Relaxed structures: amorphous Al0.6Zn0.4O1.3 on GaN

The learned potential PET-MAD made the insulator by melting and quenching. DFT then relaxed each cell, the stacks only partly.

A periodic stack with two interfaces, and hydrogen caps where the channel is cut (Al36Ga120H18N120O87Zn24), relaxed in r2SCAN:
405
Lattice="9.5674 5.5237 0 -9.5674 5.5237 0 0 0 48.209" pbc="T T T"
Ga 1.607 2.735 0.016
Ga 0.027 11.002 0.019
Ga -6.36 5.494 0.057
Ga -3.116 5.497 0.095
Ga 3.28 5.493 0.058
Ga -4.773 8.228 0.098
N 0.005 1.818 0.632
N -1.499 4.567 0.624
N 1.644 4.589 0.621
N 0.016 7.39 0.553
N 6.383 7.361 0.619
N 4.852 4.546 0.67
N -4.745 4.601 0.653
N -6.379 7.334 0.687
N -3.158 7.346 0.698
N 3.24 7.358 0.654
N -1.588 10.12 0.656
N 1.624 10.103 0.666
Ga -3.191 1.842 2.581
Ga -0.002 1.839 2.585
Ga -4.781 4.601 2.602
Ga -1.573 4.595 2.583
Ga 1.598 4.601 2.58
Ga 4.796 4.597 2.607
Ga 7.97 4.602 2.592
Ga -6.382 7.361 2.618
Ga -3.183 7.367 2.622
Ga 0.001 7.371 2.553
Ga 3.196 7.37 2.592
Ga 1.595 10.122 2.601
N 0 0 3.237
N -4.784 2.762 3.237
N -1.595 2.762 3.237
N 1.595 2.762 3.237
N 4.784 2.762 3.237
N -6.378 5.524 3.237
N -3.189 5.524 3.237
N 0 5.524 3.237
N 3.189 5.524 3.237
N 6.378 5.524 3.237
N -1.595 8.286 3.237
N 1.595 8.286 3.237
Ga 0 0 5.194
Ga -4.784 2.762 5.194
Ga -1.595 2.762 5.194
Ga 1.595 2.762 5.194
Ga 4.784 2.762 5.194
Ga -6.378 5.524 5.194
Ga -3.189 5.524 5.194
Ga 0 5.524 5.194
Ga 3.189 5.524 5.194
Ga 6.378 5.524 5.194
Ga -1.595 8.286 5.194
Ga 1.595 8.286 5.194
N -3.189 1.841 5.835
N 0 1.841 5.835
N 3.189 1.841 5.835
N -7.973 4.603 5.835
N -4.784 4.603 5.835
N -1.595 4.603 5.835
N 1.595 4.603 5.835
N 4.784 4.603 5.835
N 7.973 4.603 5.835
N -3.189 7.365 5.835
N 0 7.365 5.835
N 3.189 7.365 5.835
Ga -3.189 1.841 7.791
Ga 0 1.841 7.791
Ga 3.189 1.841 7.791
Ga -7.973 4.603 7.791
Ga -4.784 4.603 7.791
Ga -1.595 4.603 7.791
Ga 1.595 4.603 7.791
Ga 4.784 4.603 7.791
Ga 7.973 4.603 7.791
Ga -3.189 7.365 7.791
Ga 0 7.365 7.791
Ga 3.189 7.365 7.791
N 0 0 8.432
N -4.784 2.762 8.432
N -1.595 2.762 8.432
N 1.595 2.762 8.432
N 4.784 2.762 8.432
N -6.378 5.524 8.432
N -3.189 5.524 8.432
N 0 5.524 8.432
N 3.189 5.524 8.432
N 6.378 5.524 8.432
N -1.595 8.286 8.432
N 1.595 8.286 8.432
Ga 0 0 10.389
Ga -4.784 2.762 10.389
Ga -1.595 2.762 10.389
Ga 1.595 2.762 10.389
Ga 4.784 2.762 10.389
Ga -6.378 5.524 10.389
Ga -3.189 5.524 10.389
Ga 0 5.524 10.389
Ga 3.189 5.524 10.389
Ga 6.378 5.524 10.389
Ga -1.595 8.286 10.389
Ga 1.595 8.286 10.389
N -3.189 1.841 11.029
N 0 1.841 11.029
N 3.189 1.841 11.029
N -7.973 4.603 11.029
N -4.784 4.603 11.029
N -1.595 4.603 11.029
N 1.595 4.603 11.029
N 4.784 4.603 11.029
N 7.973 4.603 11.029
N -3.189 7.365 11.029
N 0 7.365 11.029
N 3.189 7.365 11.029
H -3.189 1.841 12.049
H 0 1.841 12.049
H 3.189 1.841 12.049
H -7.973 4.603 12.049
H -1.595 4.603 12.049
H 4.784 4.603 12.049
H -3.189 7.365 12.049
H 0 7.365 12.049
H 3.189 7.365 12.049
H -3.189 1.841 16.009
H 0 1.841 16.009
H 3.189 1.841 16.009
H -7.973 4.603 16.009
H -1.595 4.603 16.009
H 4.784 4.603 16.009
H -3.189 7.365 16.009
H 0 7.365 16.009
H 3.189 7.365 16.009
N -3.189 1.841 17.029
N 0 1.841 17.029
N 3.189 1.841 17.029
N -7.973 4.603 17.029
N -4.784 4.603 17.029
N -1.595 4.603 17.029
N 1.595 4.603 17.029
N 4.784 4.603 17.029
N 7.973 4.603 17.029
N -3.189 7.365 17.029
N 0 7.365 17.029
N 3.189 7.365 17.029
Ga 0 0 17.669
Ga -4.784 2.762 17.669
Ga -1.595 2.762 17.669
Ga 1.595 2.762 17.669
Ga 4.784 2.762 17.669
Ga -6.378 5.524 17.669
Ga -3.189 5.524 17.669
Ga 0 5.524 17.669
Ga 3.189 5.524 17.669
Ga 6.378 5.524 17.669
Ga -1.595 8.286 17.669
Ga 1.595 8.286 17.669
N 0 0 19.626
N -4.784 2.762 19.626
N -1.595 2.762 19.626
N 1.595 2.762 19.626
N 4.784 2.762 19.626
N -6.378 5.524 19.626
N -3.189 5.524 19.626
N 0 5.524 19.626
N 3.189 5.524 19.626
N 6.378 5.524 19.626
N -1.595 8.286 19.626
N 1.595 8.286 19.626
Ga -3.189 1.841 20.266
Ga 0 1.841 20.266
Ga 3.189 1.841 20.266
Ga -7.973 4.603 20.266
Ga -4.784 4.603 20.266
Ga -1.595 4.603 20.266
Ga 1.595 4.603 20.266
Ga 4.784 4.603 20.266
Ga 7.973 4.603 20.266
Ga -3.189 7.365 20.266
Ga 0 7.365 20.266
Ga 3.189 7.365 20.266
N -3.189 1.841 22.223
N 0 1.841 22.223
N 3.189 1.841 22.223
N -7.973 4.603 22.223
N -4.784 4.603 22.223
N -1.595 4.603 22.223
N 1.595 4.603 22.223
N 4.784 4.603 22.223
N 7.973 4.603 22.223
N -3.189 7.365 22.223
N 0 7.365 22.223
N 3.189 7.365 22.223
Ga 0 0 22.863
Ga -4.784 2.762 22.863
Ga -1.595 2.762 22.863
Ga 1.595 2.762 22.863
Ga 4.784 2.762 22.863
Ga -6.378 5.524 22.863
Ga -3.189 5.524 22.863
Ga 0 5.524 22.863
Ga 3.189 5.524 22.863
Ga 6.378 5.524 22.863
Ga -1.595 8.286 22.863
Ga 1.595 8.286 22.863
N 0 0 24.82
N -4.784 2.762 24.82
N -1.595 2.762 24.82
N 1.595 2.762 24.82
N 4.784 2.762 24.82
N -6.378 5.524 24.82
N -3.189 5.524 24.82
N 0 5.524 24.82
N 3.189 5.524 24.82
N 6.378 5.524 24.82
N -1.595 8.286 24.82
N 1.595 8.286 24.82
Ga -3.199 7.368 25.442
Ga 3.192 7.363 25.447
Ga 6.377 7.362 25.443
Ga 1.592 10.127 25.444
Ga -0.006 1.838 25.471
Ga 3.181 1.85 25.456
Ga -4.788 4.602 25.458
Ga -1.589 4.613 25.503
Ga 1.586 4.611 25.492
Ga 4.78 4.605 25.478
Ga 7.968 4.609 25.468
Ga -0.002 7.369 25.488
N -0.044 1.829 27.428
N 3.127 1.879 27.404
N -7.98 4.615 27.372
N -4.821 4.614 27.409
N 4.75 4.6 27.441
N 7.938 4.623 27.413
N -3.254 7.38 27.367
N 3.191 7.358 27.37
N 6.355 7.365 27.355
N -1.602 4.648 27.487
N 1.548 4.632 27.458
N -0.019 7.422 27.457
Ga -4.778 2.764 28.009
Ga -1.652 2.763 28.037
Ga 4.73 2.761 28.03
Ga -6.405 5.555 27.992
Ga -3.241 5.556 28.035
Ga -1.67 8.305 28.016
Ga 1.632 8.299 28.007
Ga -0.016 11.022 28.039
Ga 1.504 2.791 28.056
Ga 3.161 5.538 28.066
Ga 6.343 5.548 28.068
Ga -0.005 5.598 28.2
O -1.814 2.608 29.841
O -6.722 5.792 29.84
O -3.551 5.828 29.827
O 4.924 8.121 29.835
O -2.062 8.297 29.819
O 2.169 8.527 29.804
O 1.448 2.723 29.939
O 6.324 5.58 29.905
O 3.202 5.743 29.909
O -5.066 8.114 29.948
O 0.14 10.67 29.872
O 0.185 5.905 30.003
Al 2.912 1.916 30.537
Al -7.864 4.581 30.497
Al 3.478 7.393 30.61
Al -3.398 7.538 30.772
Zn 8.016 4.658 30.854
Al 6.415 7.31 30.891
Zn -0.311 2.268 30.973
Zn 4.845 4.744 31.122
Zn -0.69 7.228 31.093
Al -3.272 4.946 31.331
Zn 1.613 5.405 31.316
O 7.761 6.383 31.835
O 4.913 6.715 31.844
O -2.371 6.369 31.889
O -3.066 3.32 32.019
O 2.366 7.22 32.09
O -3.727 8.768 32.074
O -7.628 4.524 32.198
O -0.965 8.833 32.211
O 2.682 1.89 32.265
O -4.76 5.072 32.26
O 3.282 4.828 32.521
O 0.31 5.492 32.801
O -0.31 2.582 32.878
Zn -6.244 5.757 33.083
Al 3.775 6.48 33.198
Al 2.072 8.613 33.191
Al -4.313 3.682 33.29
Al -2.388 8.94 33.296
Zn 3.582 3.313 33.548
Al -1.548 0.979 33.587
Zn 1.251 1.587 33.659
Al 0.143 4.048 33.731
Zn -1.123 6.358 33.723
O 3.803 8.324 33.689
O 6.888 5.029 34.02
O -0.073 0.371 34.358
O -2.245 7.635 34.491
O 1.035 8.661 34.55
O 1.575 3.403 34.567
O -3.662 4.504 34.676
O -5.281 7.559 34.685
O -2.629 1.926 34.788
O -1.027 4.538 34.912
O -7.023 5.564 34.86
O 4.197 6.025 34.914
Zn -3.662 6.473 34.971
Al 0.971 10.261 35.212
Al 5.97 5.898 35.292
Al -2.394 3.602 35.485
Al -6.098 6.641 35.955
Al 1.36 3.41 36.319
Zn 2.798 6.523 36.282
O -4.643 6.048 36.743
O 2.214 1.94 36.813
O 1.617 5.038 36.91
O 6.235 5.37 36.864
O -0.131 2.71 36.979
O 0.776 10.496 36.956
O 2.317 8.157 37.115
O -2.718 3.789 37.246
Al 0.65 1.133 37.672
Al -3.895 5.04 37.943
Al 0.653 8.807 37.906
O -1.183 9.15 38.008
Al 7.333 5.07 38.133
O -1.167 1.017 38.347
Al -1.454 2.895 38.269
O 0.16 7.026 38.307
Zn -1.716 7.401 38.428
Al 0.744 5.387 38.462
Al 3.167 8.61 38.606
O -5.045 4.189 38.909
O -0.618 4.344 39.036
O -2.989 6.171 39.072
O 1.361 1.403 39.25
O 3.955 7.19 39.226
O 1.684 9.256 39.311
O 1.906 4.833 39.637
O 6.626 4.998 39.734
O -2.412 2.71 39.932
Zn -4.325 2.706 40.226
Zn 1.581 3.022 40.187
Zn 3.38 5.717 40.213
Zn -7.999 5.341 40.343
Zn -1.527 0.892 40.432
Zn -1.95 4.584 40.423
Zn -3.597 6.945 40.785
O -0.083 10.961 41.301
Al 6.053 4.749 41.353
O -3.95 8.558 41.604
O -3.085 5.347 41.749
O 4.575 5.664 41.677
O 1.735 2.914 41.993
O -6.837 5.625 41.956
O 4.14 8.389 41.97
O 7.156 5.758 42.291
Al -6.217 4.231 42.781
Al 1.948 1.485 42.857
Al 8.786 5.487 42.88
Al 4.426 6.912 42.906
Zn -4.722 8.276 43.369
Al -3.429 5.229 43.477
O 0.425 1.01 43.764
O -4.973 4.551 44.044
O 3.327 6.258 44.115
O -3.365 6.871 44.105
O -6.326 7.359 44.062
O 2.256 9.321 44.096
O -1.061 9.806 44.168
O -2.371 4.053 44.254
O 5.658 7.06 44.253
O 5.541 4.194 44.491
Zn 0.669 9.648 45.119
Al -3.177 2.784 45.239
Al 4.768 5.669 45.202
Al 7.149 4.352 45.283
Al -6.103 3.902 45.46
Zn 2.007 6.406 45.519
Zn 0.029 1.606 45.564
Zn -1.197 4.763 45.574
Al -6.406 7.15 45.764
Al -3.294 7.176 45.801
O -1.625 2.683 46.287
O -4.649 3.089 46.313
O 0.325 5.599 46.271
O 6.378 5.608 46.342
O 2.015 8.353 46.349
O 1.691 2.371 46.409
O -6.39 5.449 46.373
O -2.158 8.442 46.361
O -0.096 10.888 46.422
O 3.537 5.528 46.488
O -2.77 5.675 46.515
O -4.863 7.718 46.486
Ga 0.086 5.538 48.132
Ga -1.579 2.72 48.192
Ga -4.758 2.771 48.184
Ga 6.404 5.513 48.188
Ga -1.622 8.307 48.197
Ga 1.665 8.287 48.173

A periodic stack with two interfaces, and hydrogen caps where the channel is cut (Al36Ga120H18N120O87Zn24), relaxed in r2SCAN:
405
Lattice="9.5674 5.5237 0 -9.5674 5.5237 0 0 0 48.2946" pbc="T T T"
Ga 1.575 2.691 0.023
Ga -0.024 5.493 0.013
Ga 3.187 5.504 0.018
Ga -1.572 8.235 0.032
Ga 1.603 8.227 -0.002
Ga -4.815 8.259 0.015
Ga -0.032 10.996 0.029
Ga -6.353 5.475 0.051
Ga 6.367 5.457 0.068
N 1.585 4.552 0.585
N -3.201 7.341 0.576
N 6.387 7.319 0.585
N 1.581 10.09 0.593
N -0.01 1.786 0.661
N -4.774 4.555 0.675
N -1.599 4.561 0.657
N 4.769 4.561 0.678
N -6.386 7.338 0.669
N 0.001 7.33 0.682
N 3.185 7.329 0.67
N -1.6 10.074 0.674
Ga -3.189 1.842 2.572
Ga -0.004 1.837 2.603
Ga 3.189 1.84 2.608
Ga -4.778 4.596 2.598
Ga -1.597 4.599 2.591
Ga 1.593 4.598 2.575
Ga 4.779 4.597 2.613
Ga -3.192 7.36 2.571
Ga 0.003 7.362 2.608
Ga 3.19 7.364 2.599
Ga -1.594 10.12 2.615
Ga 1.593 10.12 2.579
N 0 0 3.237
N -4.784 2.762 3.237
N -1.595 2.762 3.237
N 1.595 2.762 3.237
N 4.784 2.762 3.237
N -6.378 5.524 3.237
N -3.189 5.524 3.237
N 0 5.524 3.237
N 3.189 5.524 3.237
N 6.378 5.524 3.237
N -1.595 8.286 3.237
N 1.595 8.286 3.237
Ga 0 0 5.194
Ga -4.784 2.762 5.194
Ga -1.595 2.762 5.194
Ga 1.595 2.762 5.194
Ga 4.784 2.762 5.194
Ga -6.378 5.524 5.194
Ga -3.189 5.524 5.194
Ga 0 5.524 5.194
Ga 3.189 5.524 5.194
Ga 6.378 5.524 5.194
Ga -1.595 8.286 5.194
Ga 1.595 8.286 5.194
N -3.189 1.841 5.835
N 0 1.841 5.835
N 3.189 1.841 5.835
N -7.973 4.603 5.835
N -4.784 4.603 5.835
N -1.595 4.603 5.835
N 1.595 4.603 5.835
N 4.784 4.603 5.835
N 7.973 4.603 5.835
N -3.189 7.365 5.835
N 0 7.365 5.835
N 3.189 7.365 5.835
Ga -3.189 1.841 7.792
Ga 0 1.841 7.792
Ga 3.189 1.841 7.792
Ga -7.973 4.603 7.792
Ga -4.784 4.603 7.792
Ga -1.595 4.603 7.792
Ga 1.595 4.603 7.792
Ga 4.784 4.603 7.792
Ga 7.973 4.603 7.792
Ga -3.189 7.365 7.792
Ga 0 7.365 7.792
Ga 3.189 7.365 7.792
N 0 0 8.432
N -4.784 2.762 8.432
N -1.595 2.762 8.432
N 1.595 2.762 8.432
N 4.784 2.762 8.432
N -6.378 5.524 8.432
N -3.189 5.524 8.432
N 0 5.524 8.432
N 3.189 5.524 8.432
N 6.378 5.524 8.432
N -1.595 8.286 8.432
N 1.595 8.286 8.432
Ga 0 0 10.389
Ga -4.784 2.762 10.389
Ga -1.595 2.762 10.389
Ga 1.595 2.762 10.389
Ga 4.784 2.762 10.389
Ga -6.378 5.524 10.389
Ga -3.189 5.524 10.389
Ga 0 5.524 10.389
Ga 3.189 5.524 10.389
Ga 6.378 5.524 10.389
Ga -1.595 8.286 10.389
Ga 1.595 8.286 10.389
N -3.189 1.841 11.029
N 0 1.841 11.029
N 3.189 1.841 11.029
N -7.973 4.603 11.029
N -4.784 4.603 11.029
N -1.595 4.603 11.029
N 1.595 4.603 11.029
N 4.784 4.603 11.029
N 7.973 4.603 11.029
N -3.189 7.365 11.029
N 0 7.365 11.029
N 3.189 7.365 11.029
H -3.189 1.841 12.049
H 0 1.841 12.049
H 3.189 1.841 12.049
H -7.973 4.603 12.049
H -1.595 4.603 12.049
H 4.784 4.603 12.049
H -3.189 7.365 12.049
H 0 7.365 12.049
H 3.189 7.365 12.049
H -3.189 1.841 16.009
H 0 1.841 16.009
H 3.189 1.841 16.009
H -7.973 4.603 16.009
H -1.595 4.603 16.009
H 4.784 4.603 16.009
H -3.189 7.365 16.009
H 0 7.365 16.009
H 3.189 7.365 16.009
N -3.189 1.841 17.029
N 0 1.841 17.029
N 3.189 1.841 17.029
N -7.973 4.603 17.029
N -4.784 4.603 17.029
N -1.595 4.603 17.029
N 1.595 4.603 17.029
N 4.784 4.603 17.029
N 7.973 4.603 17.029
N -3.189 7.365 17.029
N 0 7.365 17.029
N 3.189 7.365 17.029
Ga 0 0 17.669
Ga -4.784 2.762 17.669
Ga -1.595 2.762 17.669
Ga 1.595 2.762 17.669
Ga 4.784 2.762 17.669
Ga -6.378 5.524 17.669
Ga -3.189 5.524 17.669
Ga 0 5.524 17.669
Ga 3.189 5.524 17.669
Ga 6.378 5.524 17.669
Ga -1.595 8.286 17.669
Ga 1.595 8.286 17.669
N 0 0 19.626
N -4.784 2.762 19.626
N -1.595 2.762 19.626
N 1.595 2.762 19.626
N 4.784 2.762 19.626
N -6.378 5.524 19.626
N -3.189 5.524 19.626
N 0 5.524 19.626
N 3.189 5.524 19.626
N 6.378 5.524 19.626
N -1.595 8.286 19.626
N 1.595 8.286 19.626
Ga -3.189 1.841 20.266
Ga 0 1.841 20.266
Ga 3.189 1.841 20.266
Ga -7.973 4.603 20.266
Ga -4.784 4.603 20.266
Ga -1.595 4.603 20.266
Ga 1.595 4.603 20.266
Ga 4.784 4.603 20.266
Ga 7.973 4.603 20.266
Ga -3.189 7.365 20.266
Ga 0 7.365 20.266
Ga 3.189 7.365 20.266
N -3.189 1.841 22.223
N 0 1.841 22.223
N 3.189 1.841 22.223
N -7.973 4.603 22.223
N -4.784 4.603 22.223
N -1.595 4.603 22.223
N 1.595 4.603 22.223
N 4.784 4.603 22.223
N 7.973 4.603 22.223
N -3.189 7.365 22.223
N 0 7.365 22.223
N 3.189 7.365 22.223
Ga 0 0 22.863
Ga -4.784 2.762 22.863
Ga -1.595 2.762 22.863
Ga 1.595 2.762 22.863
Ga 4.784 2.762 22.863
Ga -6.378 5.524 22.863
Ga -3.189 5.524 22.863
Ga 0 5.524 22.863
Ga 3.189 5.524 22.863
Ga 6.378 5.524 22.863
Ga -1.595 8.286 22.863
Ga 1.595 8.286 22.863
N 0 0 24.82
N -4.784 2.762 24.82
N -1.595 2.762 24.82
N 1.595 2.762 24.82
N 4.784 2.762 24.82
N -6.378 5.524 24.82
N -3.189 5.524 24.82
N 0 5.524 24.82
N 3.189 5.524 24.82
N 6.378 5.524 24.82
N -1.595 8.286 24.82
N 1.595 8.286 24.82
Ga 4.784 4.607 25.445
Ga -3.186 7.365 25.439
Ga 0.006 7.368 25.428
Ga -0.002 1.849 25.471
Ga -3.194 1.85 25.462
Ga 3.186 1.854 25.498
Ga -7.981 4.624 25.48
Ga -4.783 4.609 25.485
Ga -1.586 4.608 25.48
Ga 1.597 4.607 25.487
Ga 7.97 4.618 25.474
Ga 3.198 7.356 25.477
N 0.046 7.433 27.35
N -3.216 1.899 27.404
N -0.021 1.899 27.401
N -1.551 4.647 27.432
N 1.597 4.642 27.433
N 4.797 4.626 27.353
N -7.996 4.698 27.439
N 7.949 4.663 27.437
N -3.149 7.385 27.357
N 3.212 7.363 27.44
N 3.186 1.919 27.486
N -4.781 4.652 27.451
Ga -1.555 8.326 27.939
Ga -1.618 2.804 28.049
Ga 4.849 2.809 28.018
Ga 6.324 5.577 28.031
Ga 1.636 8.355 27.957
Ga -0.05 0.094 28.129
Ga -4.799 2.806 28.074
Ga 1.54 2.819 28.098
Ga 3.229 5.493 28.109
Ga -6.377 5.607 28.1
Ga -3.152 5.566 28.054
Ga 0.034 5.616 28.058
O -2.87 5.824 29.841
O -1.266 8.271 29.801
O -4.216 8.439 29.781
O 1.753 8.474 29.83
O -0.481 0.484 29.89
O -1.919 2.778 29.892
O 3.368 5.004 29.87
O -6.389 5.533 29.945
O 5.991 5.805 29.866
O 0.322 5.985 29.86
O 1.188 2.83 29.959
O -4.898 2.875 30.01
Al 0.293 7.637 30.539
Al -3.383 1.967 30.641
Al -6.418 3.841 30.578
Al -2.803 7.658 30.624
Zn 1.626 4.712 30.733
Zn 7.815 5.007 30.846
Al 4.815 4.438 30.904
Al -0.326 2.097 30.952
Zn 2.649 1.833 31.065
Al -2.108 4.973 31.272
O -2.932 9.312 31.685
O -0.658 3.933 31.775
O 3.8 3.266 31.882
O 7.259 6.793 31.943
O 0.899 1.155 32.012
O -2.198 6.648 31.971
O -3.387 4.047 32.166
O 0.391 8.095 32.158
O -6.619 4.19 32.275
O 4.698 5.908 32.26
O 1.564 5.301 32.531
Zn -4.889 5.21 32.819
Al -7.675 5.554 32.938
O -6.219 6.568 33.109
Zn 3.038 6.198 33.209
Al 6.167 6.161 33.211
Al 0.113 4.553 33.32
Zn -2.172 8.179 33.279
Al 4.103 2.593 33.486
Al 0.44 7.611 33.803
Al -3.058 3.698 33.914
O -0.372 6.087 34.115
O -3.846 7.788 34.052
O -3.579 2.078 34.291
O 0.943 3.315 34.286
O -1.408 3.815 34.445
O -8.124 4.928 34.523
O -0.732 8.818 34.469
O -4.123 4.929 34.595
O 6.38 5.16 34.64
O 2.094 7.457 34.564
O -1.004 0.882 34.785
O 3.621 3.46 34.95
Al -0.234 10.383 35.149
Zn 2.776 9.176 35.182
Al -0.408 2.489 35.27
Zn 5.61 3.59 35.452
Al 6.789 6.66 35.636
Al 2.036 3.491 35.666
Zn -1.335 5.655 35.73
Al -4.4 5.301 36.338
O 0.947 2.341 36.493
O -5.489 3.857 36.532
O -1.774 2.337 36.615
Zn 1.514 6.74 36.606
O 2.025 4.854 36.727
O -2.735 4.987 36.905
O 5.462 6.481 36.867
O -0.327 6.796 36.875
O -0.357 10.194 36.891
O -4.902 6.787 37.129
O -3.061 8.946 37.22
Zn -1.149 8.361 37.358
Al 4.509 7.945 37.541
Al -2.416 3.502 37.8
O 2.966 7.203 37.847
Zn 3.352 5.353 37.966
Zn 6.254 5.247 38.142
Al -4.315 8.059 38.132
Zn 0.185 2.295 38.181
O -3.853 3.035 38.608
Al -0.251 10.538 38.605
O 4.573 4.212 38.814
O -1.046 3.552 38.946
O 0.915 0.728 39.07
O 7.78 5.79 39.148
O -0.393 8.9 39.208
O -4.028 7.797 39.829
Zn -7.285 6.565 40.237
Al -1.454 3.65 40.628
Al 4.673 3.78 40.662
Zn -2.97 6.614 40.732
O 2.96 2.818 40.758
Al 7.698 5.873 40.91
Al -0.305 8.57 40.919
O -2.765 4.747 41.089
Zn 1.836 4.347 41.268
O -1.61 2.054 41.441
O 6.284 4.912 41.415
O 3.628 5.211 41.364
O -0.552 10.318 41.497
O -0.034 4.326 41.565
O -1.496 7.422 41.601
O 1.159 7.903 41.553
O -6.504 6.101 41.869
O -4.509 8.41 42.398
Al 3.345 2.321 42.594
Zn -0.695 6.022 42.67
Zn -3.386 4.423 42.834
Zn -0.562 2.919 43.003
Al 6.186 4.147 43.001
Al 3.436 5.302 43.116
Al 1.56 7.955 43.198
O 2.473 3.8 43.267
Zn -0.026 10.659 43.288
Al -6.472 5.22 43.364
O -1.623 4.47 43.729
O 2.888 6.879 43.737
O 1.704 9.701 43.693
O -4.972 4.404 43.773
O -1.924 9.872 44.047
O -0.03 1.436 44.057
O 4.926 4.917 44.101
O 0.169 7.213 44.071
O -6.353 6.853 44.157
Zn -1.574 4.565 45.637
Zn 3.227 7.302 45.603
Zn -4.726 4.514 45.69
Al -0.027 1.672 45.772
Al 4.752 4.564 45.81
Al -6.412 7.236 45.826
Al 0.052 7.283 45.792
Al -1.686 9.964 45.766
O 4.373 2.904 46.413
O 9.125 5.572 46.444
O 1.551 2.205 46.466
O -1.211 2.779 46.456
O 6.347 4.92 46.538
O -3.153 5.308 46.452
O 3.493 5.537 46.497
O -6.121 5.672 46.547
O -0.205 5.698 46.492
O 1.543 7.935 46.475
O 4.623 8.286 46.458
O -1.238 8.387 46.456
Ga -1.582 2.737 48.277
Ga -3.195 5.466 48.257
Ga 4.766 8.247 48.266
